Relaxed structures from a DFT study of an adlayer of OH on Si-terminated PtSi(011) (axes b < a < c)

They can include metastable forms and reference structures, such as a clean host or a free molecule. Learned potentials proposed many of the starting structures, and made any amorphous part.

A slab (H8O8Pt48Si48), relaxed in rev-vdW-DF2 with the first 48 atoms held:
112
Lattice="13.2958 0 0 -5.9615 11.8844 0 0 0 25" pbc="T T F"
Si 6.135 1.099 6
Si 12.101 1.52 6
Si 1.321 4.07 6
Si 7.286 4.491 6
Si -3.494 7.041 6
Si 2.472 7.462 6
Si 4.988 10.012 6
Si -2.342 10.433 6
Pt 3.877 0.831 6.859
Pt 8.06 2.352 6.859
Pt -0.938 3.802 6.859
Pt 3.245 5.323 6.859
Pt 7.544 6.773 6.859
Pt -1.569 8.294 6.859
Pt 2.729 9.744 6.859
Pt 6.912 11.265 6.859
Pt 10.164 0.376 7.21
Pt 1.167 1.826 7.21
Pt 5.35 3.347 7.21
Pt 9.648 4.797 7.21
Pt 0.535 6.318 7.21
Pt 4.834 7.768 7.21
Pt -4.279 9.289 7.21
Pt 0.019 10.739 7.21
Si 7.906 0.108 8.069
Si 10.422 2.658 8.069
Si 3.091 3.079 8.069
Si 5.607 5.629 8.069
Si -1.723 6.051 8.069
Si 0.793 8.601 8.069
Si 6.758 9.022 8.069
Si -4.021 11.572 8.069
Si 4.608 0.151 9.099
Si 7.124 2.701 9.099
Si -0.206 3.122 9.099
Si 2.31 5.672 9.099
Si 8.275 6.093 9.099
Si -2.505 8.643 9.099
Si 3.461 9.065 9.099
Si 5.977 11.615 9.099
Pt 0.567 0.984 9.958
Pt 4.866 2.433 9.958
Pt 9.049 3.955 9.958
Pt 0.051 5.405 9.958
Pt 4.234 6.926 9.958
Pt 8.533 8.376 9.958
Pt -0.58 9.897 9.958
Pt 3.719 11.347 9.958
Pt 6.937 0.466 10.28
Pt 11.179 1.957 10.273
Pt 2.122 3.439 10.276
Pt 6.362 4.925 10.274
Pt -2.691 6.408 10.262
Pt 1.551 7.897 10.272
Pt 5.789 9.381 10.268
Pt -3.264 10.869 10.273
Si 2.851 1.297 11.078
Si 8.936 1.643 11.077
Si -1.962 4.265 11.082
Si 4.12 4.615 11.078
Si 6.517 7.238 11.077
Si -0.693 7.586 11.068
Si 1.701 10.209 11.085
Si 7.787 10.558 11.071
Si -0.457 1.206 12.287
Si 5.52 1.609 12.289
Si 8.021 4.166 12.288
Si 0.703 4.583 12.291
Si 3.205 7.146 12.291
Si 9.176 7.557 12.285
Si -1.601 10.115 12.293
Si 4.365 10.532 12.289
Pt 10.498 0.954 13.069
Pt 1.53 2.375 13.084
Pt 5.677 3.918 13.078
Pt 10.009 5.348 13.054
Pt 0.858 6.895 13.069
Pt -1.818 7.825 13.14
Pt 5.199 8.32 13.067
Pt -3.956 9.865 13.072
Pt 0.384 11.284 13.104
Pt 3.568 0.409 13.164
Pt 7.819 1.882 13.164
Pt -1.249 3.387 13.182
Pt 3.006 4.859 13.167
Pt 7.231 6.349 13.167
Pt 2.417 9.329 13.172
Pt 6.669 10.804 13.152
Si 1.301 0.137 14.111
Si 3.783 2.71 14.115
Si 9.783 3.101 14.106
Si -1.038 5.689 14.106
Si 4.965 6.085 14.11
Si 7.446 8.659 14.106
Si 0.147 9.046 14.127
Si 2.639 11.625 14.131
O -0.132 9.145 15.748
O 1.118 0.274 15.755
O 4.016 2.629 15.755
O 9.599 3.218 15.758
O -0.831 5.657 15.754
O 4.804 6.252 15.753
O 7.653 8.595 15.752
O 2.888 11.438 15.752
H 9.501 0.161 16.146
H 8.706 3.441 16.074
H 3.504 1.939 16.216
H -1.337 4.97 16.224
H 4.367 5.511 16.21
H 7.045 7.989 16.216
H -0.412 8.312 16.172
H -5.118 11.335 16.201

A slab (H8O8Pt48Si48), relaxed in rev-vdW-DF2 with the first 48 atoms held:
112
Lattice="13.2958 0 0 -5.9615 11.8844 0 0 0 25" pbc="T T F"
Si 6.135 1.099 6
Si 12.101 1.52 6
Si 1.321 4.07 6
Si 7.286 4.491 6
Si -3.494 7.041 6
Si 2.472 7.462 6
Si 4.988 10.012 6
Si -2.342 10.433 6
Pt 3.877 0.831 6.859
Pt 8.06 2.352 6.859
Pt -0.938 3.802 6.859
Pt 3.245 5.323 6.859
Pt 7.544 6.773 6.859
Pt -1.569 8.294 6.859
Pt 2.729 9.744 6.859
Pt 6.912 11.265 6.859
Pt 10.164 0.376 7.21
Pt 1.167 1.826 7.21
Pt 5.35 3.347 7.21
Pt 9.648 4.797 7.21
Pt 0.535 6.318 7.21
Pt 4.834 7.768 7.21
Pt -4.279 9.289 7.21
Pt 0.019 10.739 7.21
Si 7.906 0.108 8.069
Si 10.422 2.658 8.069
Si 3.091 3.079 8.069
Si 5.607 5.629 8.069
Si -1.723 6.051 8.069
Si 0.793 8.601 8.069
Si 6.758 9.022 8.069
Si -4.021 11.572 8.069
Si 4.608 0.151 9.099
Si 7.124 2.701 9.099
Si -0.206 3.122 9.099
Si 2.31 5.672 9.099
Si 8.275 6.093 9.099
Si -2.505 8.643 9.099
Si 3.461 9.065 9.099
Si 5.977 11.615 9.099
Pt 0.567 0.984 9.958
Pt 4.866 2.433 9.958
Pt 9.049 3.955 9.958
Pt 0.051 5.405 9.958
Pt 4.234 6.926 9.958
Pt 8.533 8.376 9.958
Pt -0.58 9.897 9.958
Pt 3.719 11.347 9.958
Pt 6.941 0.473 10.27
Pt 11.174 1.951 10.273
Pt 2.124 3.442 10.268
Pt 6.362 4.924 10.281
Pt -2.692 6.411 10.267
Pt 1.549 7.894 10.278
Pt 5.793 9.386 10.273
Pt -3.268 10.867 10.264
Si 2.853 1.296 11.069
Si 8.933 1.645 11.089
Si -1.966 4.267 11.072
Si 4.122 4.612 11.084
Si 6.517 7.239 11.076
Si -0.693 7.583 11.078
Si 1.704 10.21 11.071
Si 7.786 10.558 11.084
Si -0.462 1.194 12.29
Si 5.523 1.622 12.295
Si 8.023 4.17 12.297
Si 0.705 4.585 12.29
Si 3.212 7.138 12.285
Si 9.181 7.557 12.287
Si -1.595 10.111 12.284
Si 4.371 10.526 12.288
Pt 3.568 0.4 13.146
Pt 10.488 0.937 13.086
Pt 1.538 2.377 13.055
Pt 5.672 3.916 13.106
Pt 10.018 5.358 13.065
Pt 0.862 6.883 13.099
Pt 5.201 8.326 13.064
Pt -3.944 9.859 13.062
Pt 0.395 11.299 13.057
Pt 7.834 1.893 13.189
Pt -1.255 3.373 13.15
Pt 3.012 4.861 13.171
Pt 7.229 6.347 13.163
Pt -1.806 7.835 13.163
Pt 2.417 9.311 13.151
Pt 6.682 10.8 13.187
Si 1.306 0.142 14.104
Si 3.775 2.705 14.125
Si 9.784 3.108 14.13
Si -1.042 5.675 14.106
Si 4.964 6.088 14.129
Si 7.438 8.649 14.108
Si 0.165 9.054 14.102
Si 2.634 11.613 14.128
O -0.936 5.438 15.747
O 4.684 6.236 15.749
O 1.196 0.337 15.75
O 3.96 2.507 15.752
O 9.571 3.252 15.758
O 7.615 8.515 15.76
O -0.008 9.194 15.755
O 2.863 11.415 15.751
H 8.23 7.827 16.069
H -0.743 9.756 16.058
H 3.299 1.925 16.17
H 10.171 3.884 16.196
H -0.211 5.9 16.203
H 5.01 7.06 16.153
H 2.304 10.732 16.165
H -5.314 11.571 16.225

A slab (H10O10Pt48Si48), relaxed in rev-vdW-DF2 with the first 48 atoms held:
116
Lattice="13.2958 0 0 -5.9615 11.8844 0 0 0 25" pbc="T T F"
Si 6.135 1.099 6
Si 12.101 1.52 6
Si 1.321 4.07 6
Si 7.286 4.491 6
Si -3.494 7.041 6
Si 2.472 7.462 6
Si 4.988 10.012 6
Si -2.342 10.433 6
Pt 3.877 0.831 6.859
Pt 8.06 2.352 6.859
Pt -0.938 3.802 6.859
Pt 3.245 5.323 6.859
Pt 7.544 6.773 6.859
Pt -1.569 8.294 6.859
Pt 2.729 9.744 6.859
Pt 6.912 11.265 6.859
Pt 10.164 0.376 7.21
Pt 1.167 1.826 7.21
Pt 5.35 3.347 7.21
Pt 9.648 4.797 7.21
Pt 0.535 6.318 7.21
Pt 4.834 7.768 7.21
Pt -4.279 9.289 7.21
Pt 0.019 10.739 7.21
Si 7.906 0.108 8.069
Si 10.422 2.658 8.069
Si 3.091 3.079 8.069
Si 5.607 5.629 8.069
Si -1.723 6.051 8.069
Si 0.793 8.601 8.069
Si 6.758 9.022 8.069
Si -4.021 11.572 8.069
Si 4.608 0.151 9.099
Si 7.124 2.701 9.099
Si -0.206 3.122 9.099
Si 2.31 5.672 9.099
Si 8.275 6.093 9.099
Si -2.505 8.643 9.099
Si 3.461 9.065 9.099
Si 5.977 11.615 9.099
Pt 0.567 0.984 9.958
Pt 4.866 2.433 9.958
Pt 9.049 3.955 9.958
Pt 0.051 5.405 9.958
Pt 4.234 6.926 9.958
Pt 8.533 8.376 9.958
Pt -0.58 9.897 9.958
Pt 3.719 11.347 9.958
Pt 6.946 0.468 10.25
Pt -2.683 6.41 10.249
Pt 11.188 1.976 10.329
Pt 2.119 3.435 10.264
Pt 6.36 4.925 10.286
Pt 1.559 7.918 10.33
Pt 5.786 9.377 10.263
Pt -3.269 10.867 10.286
Si 2.856 1.299 11.069
Si 8.937 1.631 11.08
Si -1.942 4.284 11.134
Si 4.109 4.624 11.071
Si 6.523 7.241 11.069
Si -0.693 7.574 11.079
Si 1.725 10.226 11.136
Si 7.777 10.566 11.07
Si 0.692 4.61 12.229
Si 4.359 10.552 12.228
Si -0.483 1.237 12.293
Si 5.495 1.613 12.274
Si 7.941 4.171 12.282
Si 3.185 7.179 12.294
Si 9.161 7.555 12.274
Si -1.687 10.114 12.282
Pt 9.93 5.296 12.89
Pt 0.301 11.238 12.891
Pt 10.488 0.942 13.134
Pt 7.816 1.925 13.097
Pt 1.504 2.408 13.057
Pt 5.623 3.926 13.082
Pt 0.86 6.884 13.134
Pt -1.814 7.867 13.094
Pt 5.171 8.35 13.056
Pt -4.006 9.869 13.08
Pt 3.52 0.42 13.17
Pt 2.986 4.886 13.156
Pt 7.187 6.362 13.171
Pt 6.653 10.829 13.154
Pt -1.219 3.466 13.271
Pt 2.449 9.408 13.272
Si 1.267 0.17 14.112
Si 3.749 2.714 14.106
Si 9.778 3.132 14.084
Si 4.934 6.112 14.113
Si 7.417 8.657 14.105
Si 0.15 9.073 14.083
Si -0.457 5.444 14.552
Si 3.215 11.384 14.555
O 8.065 0.435 15.408
O -1.571 6.383 15.401
H 1.004 4.037 15.5
H 4.681 9.976 15.491
O 1.089 0.379 15.747
O 9.428 3.363 15.685
O 4.755 6.325 15.748
O -0.204 9.297 15.686
O 3.93 2.631 15.755
O 0.396 4.745 15.79
H -2.299 5.895 15.833
O 7.598 8.578 15.754
O 4.074 10.682 15.787
H 1.38 11.829 15.846
H 8.967 2.616 16.112
H -0.67 8.547 16.104
H 3.413 1.93 16.195
H 4.324 5.598 16.234
H 7.078 7.881 16.196
H -5.293 11.53 16.232

A slab (H10O10Pt48Si48), relaxed in rev-vdW-DF2 with the first 48 atoms held:
116
Lattice="13.2958 0 0 -5.9615 11.8844 0 0 0 25" pbc="T T F"
Si 6.135 1.099 6
Si 12.101 1.52 6
Si 1.321 4.07 6
Si 7.286 4.491 6
Si -3.494 7.041 6
Si 2.472 7.462 6
Si 4.988 10.012 6
Si -2.342 10.433 6
Pt 3.877 0.831 6.859
Pt 8.06 2.352 6.859
Pt -0.938 3.802 6.859
Pt 3.245 5.323 6.859
Pt 7.544 6.773 6.859
Pt -1.569 8.294 6.859
Pt 2.729 9.744 6.859
Pt 6.912 11.265 6.859
Pt 10.164 0.376 7.21
Pt 1.167 1.826 7.21
Pt 5.35 3.347 7.21
Pt 9.648 4.797 7.21
Pt 0.535 6.318 7.21
Pt 4.834 7.768 7.21
Pt -4.279 9.289 7.21
Pt 0.019 10.739 7.21
Si 7.906 0.108 8.069
Si 10.422 2.658 8.069
Si 3.091 3.079 8.069
Si 5.607 5.629 8.069
Si -1.723 6.051 8.069
Si 0.793 8.601 8.069
Si 6.758 9.022 8.069
Si -4.021 11.572 8.069
Si 4.608 0.151 9.099
Si 7.124 2.701 9.099
Si -0.206 3.122 9.099
Si 2.31 5.672 9.099
Si 8.275 6.093 9.099
Si -2.505 8.643 9.099
Si 3.461 9.065 9.099
Si 5.977 11.615 9.099
Pt 0.567 0.984 9.958
Pt 4.866 2.433 9.958
Pt 9.049 3.955 9.958
Pt 0.051 5.405 9.958
Pt 4.234 6.926 9.958
Pt 8.533 8.376 9.958
Pt -0.58 9.897 9.958
Pt 3.719 11.347 9.958
Pt 11.165 1.967 10.229
Pt 6.954 0.466 10.304
Pt 2.135 3.44 10.251
Pt 6.366 4.924 10.299
Pt -2.697 6.414 10.251
Pt 1.542 7.887 10.251
Pt 5.781 9.389 10.257
Pt -3.265 10.877 10.285
Si 2.89 1.3 11.109
Si 8.943 1.624 11.14
Si -1.973 4.267 11.069
Si 4.118 4.604 11.082
Si 6.511 7.248 11.079
Si -0.704 7.592 11.07
Si 1.747 10.205 11.097
Si 7.777 10.557 11.07
Si 5.525 1.608 12.233
Si -0.493 1.178 12.257
Si 8.008 4.126 12.308
Si 0.69 4.585 12.254
Si 3.178 7.141 12.277
Si 9.168 7.56 12.293
Si -1.648 10.133 12.3
Si 4.29 10.572 12.395
Pt 1.463 2.324 12.88
Pt 10.55 1.002 12.958
Pt 9.987 5.337 13.034
Pt 5.198 8.316 13.023
Pt 0.376 11.261 13.03
Pt 5.658 3.874 13.101
Pt 3.008 4.901 13.108
Pt 0.814 6.878 13.054
Pt -1.839 7.833 13.142
Pt 2.417 9.25 13.124
Pt -3.97 9.883 13.084
Pt 6.646 10.781 13.143
Pt 3.59 0.476 13.245
Pt -1.252 3.408 13.157
Pt 7.229 6.335 13.156
Pt 7.832 1.867 13.258
Si 1.291 0.181 14.083
Si 9.79 3.042 14.135
Si -1.071 5.674 14.085
Si 4.958 6.069 14.076
Si 7.425 8.652 14.09
Si 0.163 9.043 14.074
Si 4.235 2.515 14.536
Si 7.81 0.063 14.839
H 4.022 11.479 15.108
O 3.079 3.57 15.238
H 2.288 3.141 15.622
O 3.19 11.391 15.623
O 1.005 0.447 15.694
O -0.948 5.486 15.732
O 4.738 6.242 15.709
O 7.609 8.555 15.734
O -0.118 9.098 15.705
O 9.673 3.217 15.775
O 4.879 1.95 15.929
H 5.548 1.226 15.96
H 4.26 5.501 16.13
H -0.028 9.992 16.097
O 6.77 0.015 16.179
H 10.31 3.847 16.163
H -0.607 6.264 16.212
H 7.039 7.902 16.18
H -5.293 11.571 16.202
H 7.251 0.035 17.029

A slab (H10O10Pt48Si48), relaxed in rev-vdW-DF2 with the first 48 atoms held:
116
Lattice="13.2958 0 0 -5.9615 11.8844 0 0 0 25" pbc="T T F"
Si 6.135 1.099 6
Si 12.101 1.52 6
Si 1.321 4.07 6
Si 7.286 4.491 6
Si -3.494 7.041 6
Si 2.472 7.462 6
Si 4.988 10.012 6
Si -2.342 10.433 6
Pt 3.877 0.831 6.859
Pt 8.06 2.352 6.859
Pt -0.938 3.802 6.859
Pt 3.245 5.323 6.859
Pt 7.544 6.773 6.859
Pt -1.569 8.294 6.859
Pt 2.729 9.744 6.859
Pt 6.912 11.265 6.859
Pt 10.164 0.376 7.21
Pt 1.167 1.826 7.21
Pt 5.35 3.347 7.21
Pt 9.648 4.797 7.21
Pt 0.535 6.318 7.21
Pt 4.834 7.768 7.21
Pt -4.279 9.289 7.21
Pt 0.019 10.739 7.21
Si 7.906 0.108 8.069
Si 10.422 2.658 8.069
Si 3.091 3.079 8.069
Si 5.607 5.629 8.069
Si -1.723 6.051 8.069
Si 0.793 8.601 8.069
Si 6.758 9.022 8.069
Si -4.021 11.572 8.069
Si 4.608 0.151 9.099
Si 7.124 2.701 9.099
Si -0.206 3.122 9.099
Si 2.31 5.672 9.099
Si 8.275 6.093 9.099
Si -2.505 8.643 9.099
Si 3.461 9.065 9.099
Si 5.977 11.615 9.099
Pt 0.567 0.984 9.958
Pt 4.866 2.433 9.958
Pt 9.049 3.955 9.958
Pt 0.051 5.405 9.958
Pt 4.234 6.926 9.958
Pt 8.533 8.376 9.958
Pt -0.58 9.897 9.958
Pt 3.719 11.347 9.958
Pt 6.947 0.456 10.245
Pt 2.127 3.449 10.239
Pt 5.79 9.375 10.249
Pt 11.188 1.958 10.289
Pt 6.365 4.923 10.311
Pt -2.699 6.409 10.26
Pt 1.553 7.911 10.292
Pt -3.265 10.892 10.301
Si 8.948 1.625 11.047
Si 2.861 1.321 11.129
Si -1.967 4.278 11.089
Si 4.128 4.591 11.085
Si 6.508 7.239 11.088
Si -0.702 7.593 11.078
Si 1.725 10.21 11.129
Si 7.777 10.566 11.073
Si 5.488 1.606 12.211
Si 4.349 10.532 12.249
Si -0.511 1.218 12.291
Si 7.98 4.202 12.297
Si 0.671 4.61 12.293
Si 3.165 7.193 12.308
Si 9.148 7.565 12.3
Si -1.673 10.111 12.281
Pt 1.474 2.367 12.909
Pt 0.32 11.246 12.916
Pt 7.801 1.92 13.04
Pt 5.179 8.342 13.018
Pt 10.45 0.927 13.083
Pt 2.98 4.916 13.083
Pt 9.978 5.364 13.067
Pt 0.822 6.933 13.089
Pt -1.856 7.835 13.14
Pt -3.992 9.885 13.079
Pt 6.654 10.825 13.145
Pt 3.589 0.444 13.236
Pt -1.288 3.404 13.188
Pt 5.627 3.857 13.165
Pt 7.188 6.356 13.186
Pt 2.427 9.4 13.268
Si 1.306 0.198 14.08
Si 9.726 3.09 14.07
Si -1.067 5.711 14.109
Si 4.912 6.057 14.093
Si 7.397 8.664 14.105
Si 0.137 9.108 14.102
Si 3.071 11.448 14.545
Si 4.395 2.331 14.589
H 2.6 3.432 15.395
H 7.139 0.618 15.467
O 5.523 1.618 15.621
O 4.157 10.752 15.611
O 1.004 0.314 15.708
O 8.075 0.371 15.66
O 3.302 2.847 15.744
O 9.426 3.182 15.694
O 4.603 6.238 15.705
O 7.521 8.502 15.748
O -0.203 9.286 15.711
O -0.843 5.635 15.753
H 8.96 2.391 16.039
H 1.503 1.029 16.147
H 4.967 7.046 16.11
H -1.439 5.025 16.225
H -0.491 8.473 16.163
H 7.913 9.265 16.211
H 3.879 10.856 16.539
H 5.29 1.726 16.561

A slab (H10O10Pt48Si48), relaxed in rev-vdW-DF2 with the first 48 atoms held:
116
Lattice="13.2958 0 0 -5.9615 11.8844 0 0 0 25" pbc="T T F"
Si 6.135 1.099 6
Si 12.101 1.52 6
Si 1.321 4.07 6
Si 7.286 4.491 6
Si -3.494 7.041 6
Si 2.472 7.462 6
Si 4.988 10.012 6
Si -2.342 10.433 6
Pt 3.877 0.831 6.859
Pt 8.06 2.352 6.859
Pt -0.938 3.802 6.859
Pt 3.245 5.323 6.859
Pt 7.544 6.773 6.859
Pt -1.569 8.294 6.859
Pt 2.729 9.744 6.859
Pt 6.912 11.265 6.859
Pt 10.164 0.376 7.21
Pt 1.167 1.826 7.21
Pt 5.35 3.347 7.21
Pt 9.648 4.797 7.21
Pt 0.535 6.318 7.21
Pt 4.834 7.768 7.21
Pt -4.279 9.289 7.21
Pt 0.019 10.739 7.21
Si 7.906 0.108 8.069
Si 10.422 2.658 8.069
Si 3.091 3.079 8.069
Si 5.607 5.629 8.069
Si -1.723 6.051 8.069
Si 0.793 8.601 8.069
Si 6.758 9.022 8.069
Si -4.021 11.572 8.069
Si 4.608 0.151 9.099
Si 7.124 2.701 9.099
Si -0.206 3.122 9.099
Si 2.31 5.672 9.099
Si 8.275 6.093 9.099
Si -2.505 8.643 9.099
Si 3.461 9.065 9.099
Si 5.977 11.615 9.099
Pt 0.567 0.984 9.958
Pt 4.866 2.433 9.958
Pt 9.049 3.955 9.958
Pt 0.051 5.405 9.958
Pt 4.234 6.926 9.958
Pt 8.533 8.376 9.958
Pt -0.58 9.897 9.958
Pt 3.719 11.347 9.958
Pt 1.54 7.886 10.247
Pt 6.938 0.461 10.275
Pt 11.182 1.954 10.282
Pt 2.134 3.441 10.252
Pt 6.367 4.931 10.296
Pt -2.696 6.414 10.253
Pt 5.784 9.386 10.265
Pt -3.261 10.887 10.29
Si 2.881 1.302 11.127
Si 8.957 1.619 11.066
Si -1.965 4.275 11.076
Si 4.125 4.589 11.081
Si 6.513 7.25 11.083
Si -0.706 7.598 11.072
Si 1.703 10.215 11.097
Si 7.78 10.566 11.079
Si 5.511 1.598 12.228
Si -0.584 1.187 12.296
Si 8.014 4.208 12.266
Si 0.664 4.561 12.26
Si 3.191 7.108 12.27
Si 9.174 7.602 12.295
Si -1.594 10.172 12.329
Si 4.292 10.546 12.333
Pt 1.423 2.305 12.856
Pt 9.999 5.395 13.048
Pt 0.803 6.852 13.043
Pt 10.402 0.951 13.134
Pt 7.798 1.936 13.076
Pt 5.665 3.892 13.092
Pt 2.997 4.879 13.099
Pt -1.826 7.872 13.147
Pt 5.191 8.311 13.051
Pt 2.418 9.203 13.079
Pt -3.962 9.919 13.089
Pt 6.619 10.799 13.138
Pt 0.463 11.285 13.11
Pt -1.305 3.392 13.181
Pt 7.23 6.37 13.173
Pt 3.61 0.485 13.266
Si 1.294 0.198 14.086
Si 9.732 3.152 14.095
Si -1.069 5.699 14.097
Si 4.95 6.051 14.083
Si 7.429 8.682 14.099
Si 0.194 9.058 14.09
Si 4.384 2.459 14.564
Si 2.456 11.867 14.574
H 3.786 10.091 15.161
O 3.185 3.4 15.309
H 2.397 2.918 15.632
O 3.242 10.787 15.58
O 0.993 0.472 15.693
O 9.419 3.328 15.705
O -0.85 5.645 15.742
O 4.696 6.207 15.712
O 7.646 8.598 15.739
O -0.033 9.151 15.723
H 6.097 1.486 15.778
O 7.836 0.902 15.911
O 5.216 1.922 15.868
H 8.826 2.619 16.048
H 4.221 5.458 16.122
H -1.451 5.049 16.227
H 7.132 7.911 16.2
H -0.294 8.317 16.155
H -5.254 11.587 16.218
H 8.013 0.436 16.752

A slab (H12O12Pt48Si48), relaxed in rev-vdW-DF2 with the first 48 atoms held:
120
Lattice="13.2958 0 0 -5.9615 11.8844 0 0 0 25" pbc="T T F"
Si 6.135 1.099 6
Si 12.101 1.52 6
Si 1.321 4.07 6
Si 7.286 4.491 6
Si -3.494 7.041 6
Si 2.472 7.462 6
Si 4.988 10.012 6
Si -2.342 10.433 6
Pt 3.877 0.831 6.859
Pt 8.06 2.352 6.859
Pt -0.938 3.802 6.859
Pt 3.245 5.323 6.859
Pt 7.544 6.773 6.859
Pt -1.569 8.294 6.859
Pt 2.729 9.744 6.859
Pt 6.912 11.265 6.859
Pt 10.164 0.376 7.21
Pt 1.167 1.826 7.21
Pt 5.35 3.347 7.21
Pt 9.648 4.797 7.21
Pt 0.535 6.318 7.21
Pt 4.834 7.768 7.21
Pt -4.279 9.289 7.21
Pt 0.019 10.739 7.21
Si 7.906 0.108 8.069
Si 10.422 2.658 8.069
Si 3.091 3.079 8.069
Si 5.607 5.629 8.069
Si -1.723 6.051 8.069
Si 0.793 8.601 8.069
Si 6.758 9.022 8.069
Si -4.021 11.572 8.069
Si 4.608 0.151 9.099
Si 7.124 2.701 9.099
Si -0.206 3.122 9.099
Si 2.31 5.672 9.099
Si 8.275 6.093 9.099
Si -2.505 8.643 9.099
Si 3.461 9.065 9.099
Si 5.977 11.615 9.099
Pt 0.567 0.984 9.958
Pt 4.866 2.433 9.958
Pt 9.049 3.955 9.958
Pt 0.051 5.405 9.958
Pt 4.234 6.926 9.958
Pt 8.533 8.376 9.958
Pt -0.58 9.897 9.958
Pt 3.719 11.347 9.958
Pt 11.156 1.949 10.248
Pt 6.352 4.935 10.23
Pt 1.535 7.901 10.231
Pt 6.933 0.495 10.274
Pt 2.135 3.457 10.318
Pt -2.675 6.404 10.347
Pt 5.811 9.373 10.253
Pt -3.269 10.86 10.266
Si 2.924 1.301 11.093
Si 8.896 1.693 11.101
Si -1.939 4.25 11.117
Si 4.146 4.577 11.147
Si 6.57 7.222 11.09
Si 1.69 10.221 11.064
Si 7.786 10.551 11.083
Si -0.671 7.552 11.152
Si -0.554 1.208 12.224
Si 8.006 4.199 12.233
Si 9.191 7.535 12.249
Si 4.361 10.418 12.209
Si 0.636 4.614 12.348
Si 3.135 7.06 12.263
Si -1.621 10.06 12.299
Si 5.434 1.671 12.458
Pt 10.386 0.801 12.846
Pt 5.106 8.192 12.846
Pt 1.507 2.289 12.951
Pt 5.753 3.977 12.994
Pt 0.891 6.914 12.99
Pt 0.38 11.293 13.046
Pt 3.58 0.3 13.106
Pt -1.225 3.364 13.114
Pt 9.979 5.292 13.142
Pt 2.401 9.318 13.132
Pt -4.002 9.797 13.091
Pt 6.672 10.856 13.097
Pt 7.82 1.931 13.229
Pt 2.998 4.813 13.221
Pt 7.254 6.442 13.239
Pt -1.798 7.809 13.249
Si 1.32 0.121 14.056
Si 4.955 6.029 14.106
Si 0.16 9.01 14.117
Si 2.615 11.637 14.074
Si 9.262 3.44 14.52
Si 7.8 8.504 14.509
Si 2.583 3.209 14.911
Si -1.82 6.044 14.899
O 10.632 2.768 15.241
O 6.618 9.575 15.166
H 4.51 2.135 15.321
H 5.776 9.159 15.442
H 10.547 1.849 15.563
H 7.546 4.372 15.638
H 0.048 4.698 15.556
O 1.005 0.287 15.678
O 4.829 6.338 15.736
O 2.946 11.457 15.692
O 3.721 2.436 15.812
O 8.392 3.929 15.84
O -0.678 5.313 15.8
O 0.112 9.257 15.762
O 8.394 7.984 15.931
O 1.429 3.59 16.04
H 9.205 7.41 16
H -5.375 11.387 16.084
H 4.005 6.049 16.164
O -2.714 6.61 16.208
H -0.653 8.884 16.235
H 2.286 10.944 16.196
H 1.33 2.979 16.794
H -2.521 6.154 17.048

A slab (H12O12Pt48Si48), relaxed in rev-vdW-DF2 with the first 48 atoms held:
120
Lattice="13.2958 0 0 -5.9615 11.8844 0 0 0 25" pbc="T T F"
Si 6.135 1.099 6
Si 12.101 1.52 6
Si 1.321 4.07 6
Si 7.286 4.491 6
Si -3.494 7.041 6
Si 2.472 7.462 6
Si 4.988 10.012 6
Si -2.342 10.433 6
Pt 3.877 0.831 6.859
Pt 8.06 2.352 6.859
Pt -0.938 3.802 6.859
Pt 3.245 5.323 6.859
Pt 7.544 6.773 6.859
Pt -1.569 8.294 6.859
Pt 2.729 9.744 6.859
Pt 6.912 11.265 6.859
Pt 10.164 0.376 7.21
Pt 1.167 1.826 7.21
Pt 5.35 3.347 7.21
Pt 9.648 4.797 7.21
Pt 0.535 6.318 7.21
Pt 4.834 7.768 7.21
Pt -4.279 9.289 7.21
Pt 0.019 10.739 7.21
Si 7.906 0.108 8.069
Si 10.422 2.658 8.069
Si 3.091 3.079 8.069
Si 5.607 5.629 8.069
Si -1.723 6.051 8.069
Si 0.793 8.601 8.069
Si 6.758 9.022 8.069
Si -4.021 11.572 8.069
Si 4.608 0.151 9.099
Si 7.124 2.701 9.099
Si -0.206 3.122 9.099
Si 2.31 5.672 9.099
Si 8.275 6.093 9.099
Si -2.505 8.643 9.099
Si 3.461 9.065 9.099
Si 5.977 11.615 9.099
Pt 0.567 0.984 9.958
Pt 4.866 2.433 9.958
Pt 9.049 3.955 9.958
Pt 0.051 5.405 9.958
Pt 4.234 6.926 9.958
Pt 8.533 8.376 9.958
Pt -0.58 9.897 9.958
Pt 3.719 11.347 9.958
Pt 11.174 1.97 10.232
Pt -3.282 10.863 10.248
Pt 6.967 0.463 10.336
Pt 2.133 3.455 10.319
Pt 6.349 4.93 10.264
Pt -2.674 6.405 10.263
Pt 1.542 7.883 10.261
Pt 5.79 9.418 10.314
Si 2.841 1.29 11.046
Si -1.919 4.256 11.102
Si 4.113 4.65 11.134
Si 6.496 7.252 11.069
Si -0.688 7.575 11.075
Si 1.79 10.2 11.107
Si 7.764 10.598 11.129
Si 8.977 1.608 11.163
Si -0.437 1.231 12.23
Si 5.546 1.53 12.233
Si 0.739 4.58 12.228
Si 3.214 7.156 12.218
Si 9.211 7.455 12.24
Si 7.95 4.09 12.252
Si -1.648 10.09 12.257
Si 4.317 10.622 12.496
Pt 5.619 3.796 12.905
Pt 9.941 5.211 12.875
Pt -4.004 9.737 12.868
Pt 10.605 1.043 12.992
Pt 0.375 11.208 13.025
Pt 3.569 0.419 13.055
Pt 1.504 2.386 13.131
Pt 7.246 6.361 13.077
Pt 0.877 6.83 13.084
Pt -1.769 7.842 13.112
Pt 5.193 8.336 13.106
Pt 2.462 9.256 13.131
Pt -1.184 3.481 13.248
Pt 7.844 1.857 13.252
Pt 3.064 4.942 13.275
Pt 6.717 10.866 13.268
Si 3.77 2.702 14.055
Si 9.807 3.074 14.121
Si 7.449 8.653 14.065
Si 0.204 9.01 14.075
Si 0.784 0.556 14.543
Si -0.481 5.449 14.518
Si 4.495 6.526 14.532
Si 7.321 0.331 15.018
O -1.599 6.428 15.338
O 5.851 5.951 15.368
O -3.809 11.876 15.365
H 2.599 7.184 15.546
H 12.25 1.362 15.574
H 1.019 4.148 15.567
O 4.078 2.337 15.671
H -2.37 5.96 15.717
O 7.8 8.41 15.667
O -0.073 9.098 15.708
O -0.156 1.042 15.817
O 9.709 3.395 15.754
O 0.355 4.824 15.805
H 5.727 5.106 15.842
O 3.514 6.952 15.796
H -3.899 11.012 15.811
O 2.534 11.336 15.763
H 5.584 1.405 16.02
H 3.431 1.68 16.012
H 7.269 7.704 16.085
H -0.559 8.328 16.066
O 6.354 0.826 16.243
H 9.022 2.917 16.251
H 2.318 11.021 16.658
